Relaxed surfaces of SrCu5Al7 (Imm2)

Miller indices refer to the conventional cell with roughly a = 5.1 Å, b = 8.9 Å, c = 8.8 Å. A slab's termination, or an adsorbate's site, needn't be the most stable one. Unless it was free, the lattice is the bulk crystal's, which may come from another functional.

A (001) slab (14 Al, 10 Cu and 2 Sr atoms), relaxed in RPBE with the first 12 atoms held:
26
Lattice="5.2207 0 0 0 8.9735 0 0 0 23.0342" pbc="T T F"
Sr 0 0 10.79
Al 2.61 1.956 10.756
Al 2.61 7.017 10.756
Al 0 3.147 10.887
Al 0 5.826 10.887
Al 2.61 4.487 12.147
Al 2.61 0 12.862
Cu 1.313 2.224 13.022
Cu 3.907 2.224 13.022
Cu 1.313 6.75 13.022
Cu 3.907 6.75 13.022
Cu 0 4.487 13.207
Al 0 0 7.844
Al 0 4.487 8.352
Cu 1.258 2.231 8.639
Cu 3.963 2.231 8.639
Cu 1.258 6.742 8.639
Cu 3.963 6.742 8.639
Cu 2.61 0 8.751
Al 2.61 4.487 9.235
Al 0 0 14.109
Al 0 2.521 15.24
Al 0 6.452 15.24
Al 2.61 1.333 15.265
Al 2.61 7.64 15.265
Sr 2.61 4.487 15.629

A (001) slab (14 Al, 10 Cu and 2 Sr atoms), relaxed in RPBE with the first 13 atoms held:
26
Lattice="5.2207 0 0 0 8.9735 0 0 0 23.0342" pbc="T T F"
Al 0 0 6.594
Al 0 4.487 7.102
Cu 1.258 2.231 7.389
Cu 3.963 2.231 7.389
Cu 1.258 6.742 7.389
Cu 3.963 6.742 7.389
Cu 2.61 0 7.501
Al 2.61 4.487 7.985
Sr 0 0 9.54
Al 2.61 1.956 9.506
Al 2.61 7.017 9.506
Al 0 3.147 9.637
Al 0 5.826 9.637
Al 2.61 4.487 10.966
Al 2.61 0 11.532
Cu 1.305 2.235 11.737
Cu 3.916 2.235 11.737
Cu 1.305 6.739 11.737
Cu 3.916 6.739 11.737
Cu 0 4.487 12.058
Al 0 0 12.838
Al 2.61 1.329 13.962
Al 0 2.513 13.976
Al 0 6.46 13.976
Al 2.61 7.645 13.962
Sr 2.61 4.487 14.409

A (001) slab (14 Al, 10 Cu and 2 Sr atoms), relaxed in RPBE with the first 13 atoms held:
26
Lattice="5.2207 0 0 0 8.9735 0 0 0 23.0342" pbc="T T F"
Sr 2.61 4.487 6.155
Al 2.61 1.333 6.519
Al 0 2.521 6.544
Al 0 6.452 6.544
Al 2.61 7.64 6.519
Al 0 0 7.675
Cu 0 4.487 8.577
Cu 1.313 2.224 8.762
Cu 3.907 2.224 8.762
Cu 1.313 6.75 8.762
Cu 3.907 6.75 8.762
Al 2.61 0 8.922
Al 2.61 4.487 9.637
Sr 0 0 10.944
Al 0 3.17 10.877
Al 0 5.804 10.877
Al 2.61 2.017 11.031
Al 2.61 6.957 11.031
Al 2.61 4.487 12.559
Cu 2.61 0 13.003
Cu 1.254 2.228 13.139
Cu 3.966 2.228 13.139
Cu 1.254 6.745 13.139
Cu 3.966 6.745 13.139
Al 0 4.487 13.423
Al 0 0 13.905

A (001) slab with S added as an adsorbate (28 Al, 20 Cu, 1 S and 4 Sr atoms), relaxed in RPBE with the first 26 atoms held:
53
Lattice="5.2207 8.9735 0 -5.2207 8.9735 0 0 0 23.0342" pbc="T T F"
Al 0 0 6.594
Al 0 8.973 6.594
Al 0 4.487 7.102
Al 0 13.46 7.102
Cu -1.258 2.231 7.389
Cu 1.258 2.231 7.389
Cu -1.258 6.742 7.389
Cu 1.258 6.742 7.389
Cu -1.258 11.204 7.389
Cu 1.258 11.204 7.389
Cu -1.258 15.716 7.389
Cu 1.258 15.716 7.389
Cu -2.61 8.973 7.501
Cu 2.61 8.973 7.501
Al -2.61 4.487 7.985
Al 2.61 4.487 7.985
Sr 0 0 9.54
Al -2.61 7.017 9.506
Al 2.61 7.017 9.506
Sr 0 8.973 9.54
Al -2.61 10.93 9.506
Al 2.61 10.93 9.506
Al 0 3.147 9.637
Al 0 5.826 9.637
Al 0 12.121 9.637
Al 0 14.799 9.637
Al -2.596 13.46 10.977
Al 2.596 13.46 10.977
Al -2.61 8.974 11.549
Al 2.61 8.974 11.549
Cu -3.917 6.733 11.718
Cu 3.917 6.733 11.718
Cu -1.303 11.214 11.719
Cu 1.303 11.214 11.719
Cu -1.319 6.715 11.789
Cu 1.319 6.715 11.789
Cu -3.902 11.232 11.789
Cu 3.902 11.232 11.789
Cu 0 4.487 11.924
Cu 0 13.461 12.062
Al 0 0.052 12.872
Al 0 8.923 12.872
Al 0 2.63 13.966
Al 0 6.345 13.966
Al -2.621 7.65 13.961
Al 2.621 7.65 13.961
Al -2.6 10.298 13.961
Al 2.6 10.298 13.961
Al 0 11.394 13.96
Al 0 15.528 13.959
Sr -2.481 13.463 14.432
Sr 2.481 13.463 14.432
S 0 4.487 15.504

A (001) slab with S added as an adsorbate (28 Al, 20 Cu, 1 S and 4 Sr atoms), relaxed in RPBE with the first 26 atoms held:
53
Lattice="5.2207 8.9735 0 -5.2207 8.9735 0 0 0 23.0342" pbc="T T F"
Al 0 0 6.594
Al 0 8.973 6.594
Al 0 4.487 7.102
Al 0 13.46 7.102
Cu -1.258 2.231 7.389
Cu 1.258 2.231 7.389
Cu -1.258 6.742 7.389
Cu 1.258 6.742 7.389
Cu -1.258 11.204 7.389
Cu 1.258 11.204 7.389
Cu -1.258 15.716 7.389
Cu 1.258 15.716 7.389
Cu -2.61 8.973 7.501
Cu 2.61 8.973 7.501
Al -2.61 4.487 7.985
Al 2.61 4.487 7.985
Sr 0 0 9.54
Al -2.61 7.017 9.506
Al 2.61 7.017 9.506
Sr 0 8.973 9.54
Al -2.61 10.93 9.506
Al 2.61 10.93 9.506
Al 0 3.147 9.637
Al 0 5.826 9.637
Al 0 12.121 9.637
Al 0 14.799 9.637
Al -2.609 4.493 10.988
Al 2.602 4.49 10.986
Al -2.622 8.981 11.545
Al 2.613 8.971 11.532
Cu -3.917 6.748 11.727
Cu -1.305 6.738 11.741
Cu 1.309 6.743 11.737
Cu 3.911 6.726 11.735
Cu 1.308 11.203 11.72
Cu 3.905 11.216 11.721
Cu -3.916 11.187 11.785
Cu -1.322 11.232 11.777
Cu 0.028 13.47 12.048
Cu 0.021 4.478 12.137
Al 5.2 8.948 12.79
Al 0.028 8.966 12.845
Al -0.066 2.477 13.949
Al -2.602 7.617 13.944
Al 0.067 11.493 13.946
Al 0.002 6.46 13.968
Al 2.623 7.663 13.966
Al -2.433 10.237 14.033
Al 2.596 10.308 13.958
Al 0.013 15.482 13.982
Sr -2.564 13.474 14.411
Sr 2.587 13.477 14.442
S -3.791 11.183 15.683

A (010) slab (14 Al, 10 Cu and 2 Sr atoms), relaxed in RPBE with the first 13 atoms held:
26
Lattice="5.2207 0 0 0 8.8934 0 0 0 23.0342" pbc="T T F"
Al 2.61 4.349 9.508
Sr 0 0 10.847
Cu 2.61 2.03 10.847
Al 0 3.09 10.847
Al 0 5.751 10.847
Al 2.61 6.821 10.847
Al 2.61 4.349 12.187
Al 2.61 0.034 12.804
Cu 1.297 2.214 13.111
Cu 3.924 2.214 13.111
Cu 1.313 6.661 13.071
Cu 3.907 6.661 13.071
Al 0 4.48 13.378
Al 0 8.864 7.784
Al 0 4.417 8.375
Al 2.61 8.873 8.614
Cu 1.263 2.154 8.668
Cu 3.958 2.154 8.668
Cu 1.271 6.662 8.672
Cu 3.95 6.662 8.672
Al 0 8.848 14.172
Cu 0 6.567 15.208
Al 2.61 7.576 15.242
Al 2.61 1.306 15.29
Al 0 2.417 15.42
Sr 2.61 4.467 15.696

A (010) slab (14 Al, 10 Cu and 2 Sr atoms), relaxed in RPBE with the first 13 atoms held:
26
Lattice="5.2207 0 0 0 8.8934 0 0 0 23.0342" pbc="T T F"
Al 0 8.864 6.534
Al 0 4.417 7.125
Cu 1.263 2.154 7.418
Cu 3.958 2.154 7.418
Cu 1.271 6.662 7.422
Cu 3.95 6.662 7.422
Al 2.61 8.873 7.364
Al 2.61 4.349 8.258
Sr 0 0 9.597
Cu 2.61 2.03 9.597
Al 0 3.09 9.597
Al 0 5.751 9.597
Al 2.61 6.821 9.597
Al 2.61 4.364 11.028
Al 2.61 0.034 11.528
Cu 1.289 2.227 11.828
Cu 3.932 2.227 11.828
Cu 1.314 6.648 11.761
Cu 3.907 6.648 11.761
Al 0 4.461 12.277
Al 0 8.833 12.905
Cu 0 6.553 13.93
Al 2.61 1.289 14.014
Al 2.61 7.55 13.95
Al 0 2.369 14.183
Sr 2.61 4.445 14.507

A (010) slab (14 Al, 10 Cu and 2 Sr atoms), relaxed in RPBE with the first 13 atoms held:
26
Lattice="5.2207 0 0 0 8.8934 0 0 0 23.0342" pbc="T T F"
Sr 2.61 4.467 6.088
Al 0 2.417 6.364
Al 2.61 1.306 6.495
Al 2.61 7.576 6.542
Cu 0 6.567 6.576
Al 0 8.848 7.612
Al 0 4.48 8.406
Cu 1.297 2.214 8.674
Cu 3.924 2.214 8.674
Cu 1.313 6.661 8.713
Cu 3.907 6.661 8.713
Al 2.61 0.034 8.98
Al 2.61 4.349 9.597
Cu 2.61 2.084 10.921
Al 0 3.1 10.892
Al 0 5.731 10.912
Sr 0 8.886 10.88
Al 2.61 6.808 10.955
Al 2.61 4.351 12.529
Cu 1.26 2.137 13.101
Cu 3.961 2.137 13.101
Cu 1.266 6.65 13.117
Cu 3.954 6.65 13.117
Al 2.61 8.861 13.128
Al 0 4.399 13.422
Al 0 8.85 13.959

A (010) slab with S added as an adsorbate (28 Al, 20 Cu, 1 S and 4 Sr atoms), relaxed in RPBE with the first 26 atoms held:
53
Lattice="5.2207 8.8934 0 -5.2207 8.8934 0 0 0 23.0342" pbc="T T F"
Al 0 8.864 6.534
Al 0 17.757 6.534
Al 0 4.417 7.125
Al 0 13.311 7.125
Cu -1.263 2.154 7.418
Cu 1.263 2.154 7.418
Cu -1.271 6.662 7.422
Cu 1.271 6.662 7.422
Al -2.61 8.873 7.364
Al 2.61 8.873 7.364
Cu -1.263 11.047 7.418
Cu 1.263 11.047 7.418
Cu -1.271 15.555 7.422
Cu 1.271 15.555 7.422
Al -2.61 13.242 8.258
Al 2.61 13.242 8.258
Sr 0 0 9.597
Al 0 3.09 9.597
Al 0 5.751 9.597
Al -2.61 6.821 9.597
Al 2.61 6.821 9.597
Sr 0 8.893 9.597
Cu -2.61 10.923 9.597
Cu 2.61 10.923 9.597
Al 0 11.983 9.597
Al 0 14.645 9.597
Al -2.635 13.238 11.054
Al 2.636 13.238 11.055
Al -2.604 8.919 11.531
Al 2.605 8.919 11.531
Cu -1.306 6.606 11.744
Cu 1.305 6.607 11.743
Cu -1.29 2.202 11.823
Cu 1.291 2.202 11.823
Cu -1.314 15.524 11.826
Cu 1.314 15.524 11.825
Cu -1.293 11.136 11.886
Cu 1.293 11.136 11.886
Al 0 13.344 12.128
Al 0 4.416 12.309
Al -0.001 8.838 12.918
Al 0 17.556 12.986
Cu 0 6.558 13.92
Al -2.518 7.517 13.933
Al 2.515 7.517 13.932
Al -2.603 10.138 14.017
Al 2.603 10.137 14.017
Cu 0.003 15.197 14.058
Al 0.001 2.22 14.159
Al 0 11.297 14.193
Sr -2.491 4.408 14.584
Sr 2.494 4.411 14.582
S 0.002 13.29 15.513

A (010) slab with S added as an adsorbate (28 Al, 20 Cu, 1 S and 4 Sr atoms), relaxed in RPBE with the first 26 atoms held:
53
Lattice="5.2207 8.8934 0 -5.2207 8.8934 0 0 0 23.0342" pbc="T T F"
Al 0 8.864 6.534
Al 0 17.757 6.534
Al 0 4.417 7.125
Al 0 13.311 7.125
Cu -1.263 2.154 7.418
Cu 1.263 2.154 7.418
Cu -1.271 6.662 7.422
Cu 1.271 6.662 7.422
Al -2.61 8.873 7.364
Al 2.61 8.873 7.364
Cu -1.263 11.047 7.418
Cu 1.263 11.047 7.418
Cu -1.271 15.555 7.422
Cu 1.271 15.555 7.422
Al -2.61 13.242 8.258
Al 2.61 13.242 8.258
Sr 0 0 9.597
Al 0 3.09 9.597
Al 0 5.751 9.597
Al -2.61 6.821 9.597
Al 2.61 6.821 9.597
Sr 0 8.893 9.597
Cu -2.61 10.923 9.597
Cu 2.61 10.923 9.597
Al 0 11.983 9.597
Al 0 14.645 9.597
Al 2.627 13.242 11.053
Al -2.608 13.258 11.067
Al -2.611 8.933 11.497
Al 2.595 8.901 11.57
Cu 1.325 15.526 11.728
Cu -1.281 2.196 11.826
Cu 1.299 2.227 11.822
Cu -1.286 6.632 11.821
Cu 1.306 6.657 11.799
Cu -1.285 11.128 11.822
Cu 1.293 11.118 11.813
Cu -1.332 15.507 11.828
Al 0.001 4.452 12.286
Al 0.027 13.338 12.313
Al -5.166 8.842 12.887
Al -0.086 8.849 12.858
Al -2.629 7.556 13.921
Cu 0.096 15.464 13.917
Cu -0.083 6.592 14.047
Al -2.587 10.176 13.992
Al 2.621 10.228 13.982
Al 2.849 7.624 14.061
Al 0.012 2.364 14.159
Al 0.023 11.228 14.191
Sr -2.584 4.456 14.551
Sr -2.593 13.332 14.557
S 1.477 6.782 15.69

A (011) slab (14 Al, 10 Cu and 2 Sr atoms), relaxed in RPBE with the first 13 atoms held:
26
Lattice="5.2207 0 0 2.6103 6.3169 0 0 0 26.6323" pbc="T T F"
Sr 2.61 6.311 6.173
Cu 3.921 3.15 6.702
Cu 6.52 3.15 6.702
Al 2.61 1.379 7.818
Al 5.221 4.919 7.857
Al 5.221 2.117 8.745
Al 2.61 4.179 8.692
Cu 1.313 0.008 9.601
Cu 3.907 0.008 9.601
Al 2.61 2.232 10.572
Al 5.221 4.069 10.62
Cu 5.221 1.485 11.325
Al 2.61 5.008 11.366
Sr 2.61 0.048 12.779
Cu 3.913 3.229 12.806
Cu 6.528 3.229 12.806
Al 5.221 1.459 14.141
Al 2.61 4.915 14.262
Al 2.61 2.266 15.027
Al 5.221 4.118 15.026
Cu 1.302 0.037 15.936
Cu 3.918 0.037 15.936
Al 5.221 2.192 16.983
Al 2.61 4.198 17.059
Cu 2.61 1.649 17.425
Al 5.221 4.956 17.656

A (011) slab (14 Al, 10 Cu and 2 Sr atoms), relaxed in RPBE with the first 13 atoms held:
26
Lattice="5.2207 0 0 2.6103 6.3169 0 0 0 26.6323" pbc="T T F"
Al 5.221 4.967 6.493
Cu 2.61 1.646 6.722
Al 2.61 4.201 7.091
Al 5.221 2.198 7.166
Cu 1.301 0.041 8.219
Cu 3.92 0.041 8.219
Al 2.61 2.268 9.118
Al 5.221 4.123 9.123
Al 2.61 4.915 9.894
Al 5.221 1.47 10.012
Cu 3.907 3.223 11.345
Cu 6.534 3.223 11.345
Sr 2.61 0.057 11.366
Cu 5.221 1.511 12.822
Al 2.61 4.988 12.776
Al 2.61 2.241 13.59
Al 5.221 4.074 13.558
Cu 1.311 0 14.517
Cu 3.91 0 14.517
Al 5.221 2.105 15.404
Al 2.61 4.183 15.459
Al 2.61 1.371 16.321
Al 5.221 4.923 16.292
Cu 1.3 3.144 17.442
Cu 3.921 3.144 17.442
Sr 2.61 6.311 17.969

A (011) slab with S added as an adsorbate (28 Al, 20 Cu, 1 S and 4 Sr atoms), relaxed in RPBE with the first 26 atoms held:
53
Lattice="2.6103 6.3169 0 -7.831 6.3169 0 0 0 26.6323" pbc="T T F"
Al -5.221 4.967 6.493
Al 0 4.967 6.493
Cu -5.221 7.963 6.722
Cu 0 7.963 6.722
Al -2.61 4.201 7.091
Al -5.221 10.518 7.091
Al 0 2.198 7.166
Al -2.61 8.515 7.166
Cu -6.53 6.358 8.219
Cu -3.911 6.358 8.219
Cu -1.309 6.358 8.219
Cu 1.309 6.358 8.219
Al -2.61 2.268 9.118
Al 0 4.123 9.123
Al -5.221 8.585 9.118
Al -2.61 10.44 9.123
Al -2.61 4.915 9.894
Al -5.221 11.232 9.894
Al 0 1.47 10.012
Al -2.61 7.787 10.012
Cu -3.907 3.223 11.345
Cu -1.313 3.223 11.345
Cu 1.313 3.223 11.345
Cu -3.924 9.54 11.345
Sr -5.221 6.374 11.366
Sr 0 6.374 11.366
Cu -0.003 1.507 12.839
Al -2.612 5.005 12.779
Al -5.218 11.3 12.793
Cu -2.611 7.823 12.854
Al -2.611 2.254 13.546
Al -0.009 4.069 13.558
Al -5.21 8.545 13.597
Al -2.606 10.396 13.573
Cu -6.512 6.316 14.527
Cu -3.932 6.302 14.539
Cu 1.306 6.311 14.546
Cu -1.311 6.304 14.558
Al 0.011 2.094 15.416
Al -2.622 8.426 15.423
Al -2.643 4.17 15.475
Al -5.2 10.493 15.461
Al -0.002 7.712 16.241
Al 0 4.871 16.252
Al -5.226 4.945 16.354
Al -5.222 7.673 16.372
Cu -6.515 9.473 17.445
Cu -1.27 3.179 17.481
Cu -3.927 9.472 17.45
Cu -1.344 9.497 17.493
Sr 2.524 6.329 18.044
Sr -2.531 6.36 18.036
S 0.003 7.923 18.712

A (011) slab with S added as an adsorbate (28 Al, 20 Cu, 1 S and 4 Sr atoms), relaxed in RPBE with the first 26 atoms held:
53
Lattice="2.6103 6.3169 0 -7.831 6.3169 0 0 0 26.6323" pbc="T T F"
Sr -2.61 6.311 6.173
Sr -5.221 12.628 6.173
Cu -1.299 3.15 6.702
Cu 1.299 3.15 6.702
Cu -3.91 9.467 6.702
Cu -1.311 9.467 6.702
Al -5.221 7.696 7.818
Al 0 7.696 7.818
Al -5.221 4.919 7.857
Al 0 4.919 7.857
Al 0 2.117 8.745
Al -2.61 4.179 8.692
Al -2.61 8.434 8.745
Al -5.221 10.496 8.692
Cu -6.518 6.325 9.601
Cu -3.924 6.325 9.601
Cu -1.297 6.325 9.601
Cu 1.297 6.325 9.601
Al -2.61 2.232 10.572
Al 0 4.069 10.62
Al -5.221 8.549 10.572
Al -2.61 10.386 10.62
Cu 0 1.485 11.325
Cu -2.61 7.802 11.325
Al -2.61 5.008 11.366
Al -5.221 11.325 11.366
Cu -3.911 3.242 12.802
Cu -1.308 3.232 12.815
Cu 1.308 3.226 12.817
Sr -5.222 6.366 12.779
Sr -0.004 6.366 12.801
Cu -3.92 9.55 12.825
Al -2.598 7.801 14.127
Al 0.007 1.453 14.157
Al -2.627 4.921 14.275
Al -5.229 11.216 14.274
Al -2.564 2.277 15.029
Al -0.049 4.115 15.047
Al -2.619 10.452 15.049
Al -5.227 8.565 15.056
Cu -6.535 6.31 15.922
Cu -3.898 6.429 15.903
Cu 1.32 6.335 15.987
Cu -1.321 6.376 15.957
Al -0.044 2.211 17.012
Al -2.505 8.529 16.991
Al -5.426 10.45 17.035
Al -2.605 4.177 17.074
Cu 0.003 7.956 17.445
Cu -5.349 7.837 17.492
Al -0.07 5.008 17.72
Al -5.14 5.109 17.685
S -3.827 9.72 18.715

A (010) slab with Al12Cu4Sr2 beyond the crystal's formula (19 Al, 9 Cu and 3 Sr atoms), relaxed in r2SCAN:
31
Lattice="5.1064 0 0 0 8.7506 0 0 0 24.2177" pbc="T T F"
Sr 0 8.741 7.278
Al 2.553 2.038 7.627
Al 2.553 6.684 7.624
Al 0 3.084 7.805
Al 0 5.639 7.775
Al 2.553 4.357 8.956
Al 2.553 8.733 9.537
Cu 1.278 2.156 9.934
Cu 3.828 2.156 9.934
Cu 1.287 6.555 9.916
Cu 3.82 6.555 9.916
Al 0 4.399 10.237
Al 0 8.658 10.727
Al 2.553 1.257 12.109
Al 0 2.319 12.109
Sr 2.553 4.366 12.109
Cu 0 6.421 12.109
Al 2.553 7.415 12.109
Al 0 8.658 13.491
Al 0 4.399 13.981
Cu 1.278 2.156 14.284
Cu 3.828 2.156 14.284
Cu 1.287 6.555 14.301
Cu 3.82 6.555 14.301
Al 2.553 8.733 14.681
Al 2.553 4.357 15.262
Al 0 3.084 16.413
Al 0 5.639 16.443
Al 2.553 2.038 16.591
Al 2.553 6.684 16.593
Sr 0 8.741 16.94

A (010) slab with Al8Sr2 beyond the crystal's formula (36 Al, 20 Cu and 6 Sr atoms), relaxed in r2SCAN:
62
Lattice="8.7506 0 0 0 10.2128 0 0 0 24.2177" pbc="T T F"
Sr 0 0.02 7.258
Sr 0 5.086 7.258
Al 6.696 2.553 7.631
Al 2.05 7.66 7.614
Al 6.704 7.66 7.619
Al 3.065 0.094 7.803
Al 3.065 5.013 7.803
Al 5.638 5.119 7.768
Al 5.638 10.2 7.768
Cu 2.059 2.553 7.877
Al 4.304 2.553 8.89
Al 4.358 7.66 8.951
Al -0.001 2.553 9.473
Al 8.744 7.66 9.535
Cu 6.552 1.288 9.909
Cu 6.552 3.819 9.909
Cu 2.169 6.392 9.928
Cu 6.558 6.396 9.915
Cu 2.169 8.927 9.928
Cu 6.558 8.923 9.915
Cu 2.146 1.256 9.976
Cu 2.146 3.851 9.976
Al 4.402 5.113 10.224
Al 4.402 10.207 10.224
Al 8.654 0.015 10.727
Al 8.654 5.091 10.727
Al 2.314 0 12.109
Cu 6.408 0 12.109
Al 1.249 2.553 12.104
Sr 4.364 2.553 12.082
Al 7.416 2.553 12.098
Al 2.314 5.106 12.109
Cu 6.408 5.106 12.109
Al 1.249 7.66 12.114
Sr 4.364 7.66 12.136
Al 7.416 7.66 12.12
Al 8.654 5.122 13.491
Al 8.654 10.197 13.491
Al 4.402 0.006 13.994
Al 4.402 5.1 13.994
Cu 2.146 6.362 14.241
Cu 2.146 8.957 14.241
Cu 2.169 1.286 14.29
Cu 6.558 1.289 14.303
Cu 2.169 3.82 14.29
Cu 6.558 3.817 14.303
Cu 6.552 6.394 14.308
Cu 6.552 8.925 14.308
Al 8.744 2.553 14.683
Al -0.001 7.66 14.745
Al 4.358 2.553 15.267
Al 4.304 7.66 15.328
Cu 2.059 7.66 16.341
Al 3.065 5.2 16.415
Al 3.065 10.119 16.415
Al 5.638 0.013 16.45
Al 5.638 5.094 16.45
Al 2.05 2.553 16.604
Al 6.704 2.553 16.599
Al 6.696 7.66 16.586
Sr 0 5.127 16.959
Sr 0 10.193 16.959

A (010) slab with Al6Sr2 beyond the crystal's formula (34 Al, 20 Cu and 6 Sr atoms), relaxed in r2SCAN:
60
Lattice="8.7506 0 0 0 10.2128 0 0 0 24.2177" pbc="T T F"
Sr 0.053 5.148 7.324
Sr 0.053 10.171 7.324
Al 6.762 2.553 7.619
Al 6.67 7.66 7.654
Al 5.67 0.003 7.774
Al 3.126 0.305 7.814
Al 3.126 4.802 7.814
Al 5.67 5.103 7.774
Cu 2.041 2.553 7.9
Al 4.218 7.66 8.832
Al 4.347 2.553 8.93
Al 0.012 2.553 9.511
Al 8.726 7.66 9.57
Cu 2.167 6.393 9.839
Cu 2.167 8.927 9.839
Cu 6.56 1.296 9.925
Cu 6.56 3.811 9.925
Cu 6.523 6.386 9.923
Cu 6.523 8.933 9.923
Cu 2.135 1.263 10.021
Cu 2.135 3.844 10.021
Al 4.38 0.008 10.214
Al 4.38 5.099 10.214
Al 8.65 0 10.729
Al 8.65 5.106 10.729
Al 2.314 0 12.109
Cu 6.391 0 12.109
Al 7.413 2.553 12.112
Al 2.314 5.106 12.109
Cu 6.391 5.106 12.109
Al 1.254 7.66 12.065
Sr 4.358 7.66 12.065
Al 7.413 7.66 12.105
Al 1.254 2.553 12.152
Sr 4.358 2.553 12.153
Al 8.65 0 13.489
Al 8.65 5.107 13.489
Al 4.38 5.114 14.004
Al 4.38 10.205 14.004
Cu 2.135 6.369 14.197
Cu 2.135 8.95 14.197
Cu 6.523 1.28 14.295
Cu 6.523 3.827 14.295
Cu 6.56 6.402 14.292
Cu 6.56 8.917 14.292
Cu 2.167 1.286 14.379
Cu 2.167 3.82 14.379
Al 8.726 2.553 14.648
Al 0.012 7.66 14.707
Al 4.347 7.66 15.288
Al 4.218 2.553 15.386
Cu 2.041 7.66 16.317
Al 5.67 5.109 16.443
Al 3.126 5.411 16.404
Al 3.126 9.908 16.404
Al 5.67 10.21 16.443
Al 6.67 2.553 16.564
Al 6.762 7.66 16.598
Sr 0.053 0.041 16.894
Sr 0.053 5.065 16.894
